Monoclinic La4Ag2As4SO from first principles

La4Ag2As4SO was modelled from La2AgP2O (C2/m; itself a constructed crystal) by replacing P by As, then replacing 50% of the O by S in an ordered pattern.

We optimised the atoms and lattice with plane-wave HSE06 in VASP, keeping the symmetry. For comparison we relaxed it with r2SCAN (VASP).

Computing times, on virtual CPUs of a shared Intel Xeon server
Method | k-points | One run
HSE06 (VASP) | 3×3×3 | 14 min on 16 CPUs
r2SCAN (VASP) | 6×6×6 | 9.2 min on 16 CPUs
r2SCAN0 (VASP) | 3×3×3 | 10 min on 16 CPUs
One run is the wall time to compute the 12-atom cell from scratch, at fixed geometry with those k-points, plus any analysis of its bands, orbitals and charges, which differs between methods. Semilocal runs correct the energies, forces and stresses of HSE06 (VASP) for a coarse k-mesh, and a single run's time leaves them out.

The formation energy's elemental references include the S8 molecule. The HSE06 k-mesh is coarse, which can put its gap about 0.1 eV off.

data_La4Ag2As4SO
_symmetry_space_group_name_H-M 'Cm'
_symmetry_Int_Tables_number 8
_cell_length_a 16.039
_cell_length_b 4.447
_cell_length_c 11.282
_cell_angle_alpha 90
_cell_angle_beta 133.66
_cell_angle_gamma 90
loop_
_atom_site_label
_atom_site_fract_x
_atom_site_fract_y
_atom_site_fract_z
S1 0.2809 0 0.6219
O1 0.6895 0 0.3113
As1 0.162 0 0.0441
As2 0.8473 0 0.9579
As3 0.4543 0 0.5687
As4 0.5363 0 0.4464
Ag1 0.3763 0 0.1213
Ag2 0.6372 0 0.8964
La1 0.1162 0 0.274
La2 0.9126 0 0.7449
La3 0.1648 0 0.7185
La4 0.8229 0 0.2946

At 0 K, the machine-learned potential SevenNet-0 finds no imaginary vibration in a supercell of 24 atoms.

Property | Method and value
Band gap (eV) | HSE06 gives 0.63, r2SCAN gives 0.43
Formation energy (eV/atom) | HSE06 gives −1.593, r2SCAN gives −1.630
Volume per atom (Å³) | HSE06 gives 24.26, r2SCAN gives 24.31

In HSE06 the gap is nearly direct; the conduction edge is mainly La d. r2SCAN0 typically makes a semiconductor's gap 0.7 eV too wide. The hybrid r2SCAN0 in the program VASP disagrees on the band gap, giving 1.40 eV. Local-orbital PBEsol+D3(BJ) in the program SIESTA disagrees on the band gap, giving 0.15 eV.